Relaxed surfaces of FeAl3Si2 (I4cm)

Miller indices refer to the conventional cell with roughly a = 6.0 Å, c = 9.4 Å. A slab's termination, or an adsorbate's site, needn't be the most stable one. Unless it was free, the lattice is the bulk crystal's, which may come from another functional.

A (110) slab (18 Al, 6 Fe and 12 Si atoms), relaxed in r2SCAN with the first 12 atoms held:
36
Lattice="6.3656 0 0 -0.6773 6.3295 0 0 0 25.6597" pbc="T T F"
Si 5.868 1.633 11.325
Al 3.313 1.739 11.325
Si 1.167 3.486 11.325
Al 0.79 6.015 11.325
Si 3.179 5.724 12.57
Al 5.234 3.877 12.705
Al 6.291 0.067 13.452
Fe 4.58 1.605 13.452
Al 2.77 3.231 13.452
Fe 1.058 4.77 13.452
Al 2.39 0.712 14.2
Si 0.335 2.559 14.335
Al 4.434 2.737 6.919
Al -0.082 4.794 6.919
Si 4.746 0.27 6.981
Si 2.403 4.747 6.981
Al 2.46 0.649 8.422
Si 0.293 2.597 8.355
Al 6.287 0.013 9.081
Al 2.823 3.242 9.081
Fe 4.587 1.589 9.23
Fe 1.075 4.765 9.23
Al 5.236 3.876 9.99
Si 3.204 5.701 10.102
Si 4.709 0.277 15.609
Al 4.256 2.774 15.623
Si 2.393 4.783 15.609
Al -0.138 4.967 15.623
Si 0.369 2.528 16.858
Al 2.325 0.771 16.979
Fe 4.581 1.538 17.615
Fe 1.125 4.775 17.615
Al 6.336 0.008 18.011
Al 2.833 3.194 18.011
Si 3.113 5.784 18.4
Al 5.405 3.724 18.513

A (001) slab (18 Al, 6 Fe and 12 Si atoms), relaxed in r2SCAN with the first 12 atoms held:
36
Lattice="6.0174 0 0 0 6.0174 0 0 0 26.9424" pbc="T T F"
Al 3.985 0.976 11.805
Al 0.976 2.033 11.805
Al 5.041 3.985 11.805
Al 2.033 5.041 11.805
Fe 0 0 12.836
Fe 3.009 3.009 12.836
Si 2.128 0.88 13.776
Si 5.137 2.128 13.776
Si 0.88 3.889 13.776
Si 3.889 5.137 13.776
Al 0 0 15.138
Al 3.009 3.009 15.138
Al 1.991 1.018 7.097
Al 5 1.991 7.097
Al 1.018 4.026 7.097
Al 4.026 5 7.097
Fe 0 0 8.166
Fe 3.009 3.009 8.166
Si 3.89 0.881 9.071
Si 0.881 2.128 9.071
Si 5.137 3.89 9.071
Si 2.128 5.137 9.071
Al 0 0 10.423
Al 3.009 3.009 10.423
Al 2.023 0.986 16.545
Al 5.032 2.023 16.545
Al 0.986 3.994 16.545
Al 3.994 5.032 16.545
Fe 0 0 17.53
Fe 3.009 3.009 17.53
Si 3.872 0.863 18.503
Si 0.863 2.145 18.503
Si 5.154 3.872 18.503
Si 2.145 5.154 18.503
Al 0 0 19.942
Al 3.009 3.009 19.942

A (100) slab (24 Al, 8 Fe and 16 Si atoms), relaxed in r2SCAN:
48
Lattice="6.0174 0 0 0 9.4692 0 0 0 25.1182" pbc="T T F"
Al 1.776 1.962 6.7
Al 4.241 6.696 6.7
Si 3.96 2.878 7.12
Si 2.058 7.613 7.12
Al 5.94 4.662 7.787
Al 0.077 9.397 7.787
Fe 5.986 2.324 8.128
Fe 0.032 7.059 8.128
Si 2.127 3.292 8.883
Si 3.891 8.027 8.883
Al 3.995 1.228 9.02
Al 2.022 5.963 9.02
Al 0.991 1.278 10.01
Al 5.026 6.012 10.01
Si 5.14 3.251 10.145
Si 0.877 7.985 10.145
Al 3.046 4.584 11.026
Al 2.972 9.318 11.026
Fe 2.99 2.279 11.066
Fe 3.028 7.014 11.066
Si 0.865 3.233 11.914
Si 5.153 7.967 11.914
Al 5.004 1.274 12.042
Al 1.013 6.008 12.042
Al 1.995 1.274 13.076
Al 4.022 6.008 13.076
Si 3.874 3.233 13.204
Si 2.144 7.967 13.204
Fe 5.998 2.279 14.052
Al 0.037 4.584 14.093
Fe 0.019 7.014 14.052
Al 5.98 9.318 14.093
Si 2.131 3.251 14.974
Si 3.886 7.985 14.974
Al 4 1.278 15.108
Al 2.018 6.012 15.108
Al 0.986 1.228 16.098
Al 5.031 5.963 16.098
Si 5.136 3.292 16.236
Si 0.882 8.027 16.236
Fe 2.977 2.324 16.99
Fe 3.04 7.059 16.99
Al 2.932 4.662 17.331
Al 3.086 9.397 17.331
Si 0.951 2.878 17.998
Si 5.067 7.613 17.998
Al 4.785 1.962 18.418
Al 1.233 6.696 18.418

A (114) slab (30 Al, 10 Fe and 20 Si atoms), relaxed in r2SCAN with the first 22 atoms held:
60
Lattice="8.5099 0 0 4.255 9.7383 0 0 0 24.9295" pbc="T T F"
Al 9.257 8.512 10.536
Al 12.018 8.512 10.536
Si 2.127 2.362 10.796
Al 6.382 7.306 11.207
Si 6.382 0.82 11.654
Al 10.637 6 11.934
Si 5.137 9.47 12.259
Si 7.628 9.47 12.259
Al 4.255 2.253 12.415
Al 8.51 2.253 12.415
Fe 4.255 7.154 12.472
Fe 8.51 7.154 12.472
Al 5.002 4.794 12.605
Al 7.763 4.794 12.605
Si 10.637 8.382 12.864
Al 2.127 3.588 13.276
Si 6.382 6.84 13.722
Al 6.382 2.282 14.003
Si 3.373 5.752 14.328
Si 9.392 5.752 14.328
Al 4.255 8.273 14.483
Al 8.51 8.273 14.483
Al 2.127 4.832 7.244
Al 6.382 3.614 7.771
Si 3.381 7.102 8.203
Si 9.384 7.102 8.203
Al 4.324 9.478 8.188
Al 8.441 9.478 8.188
Al 3.551 2.522 8.36
Al 9.214 2.522 8.36
Fe 4.263 4.879 8.454
Fe 8.502 4.879 8.454
Si 6.382 5.84 8.817
Al 6.382 1.255 9.082
Si 2.127 4.531 9.705
Al 2.127 0.003 9.828
Si 5.125 3.413 10.178
Si 7.64 3.413 10.178
Fe 4.262 1.128 10.422
Fe 8.502 1.128 10.422
Al 4.262 5.99 10.394
Al 8.503 5.99 10.394
Al 0.748 1.064 14.613
Al 3.507 1.064 14.613
Fe 4.241 3.44 14.555
Fe 8.524 3.44 14.555
Si 6.382 4.66 14.861
Al 10.637 9.594 15.22
Si 2.127 3.004 15.714
Al 6.382 8.145 16.208
Si 5.166 1.906 16.283
Si 7.599 1.906 16.283
Fe 4.241 9.484 16.484
Fe 8.524 9.484 16.484
Al 4.447 4.688 16.583
Al 8.318 4.688 16.583
Si 2.127 0.811 16.782
Al 3.592 7.1 16.848
Al 9.173 7.1 16.848
Si 10.637 9.011 17.6
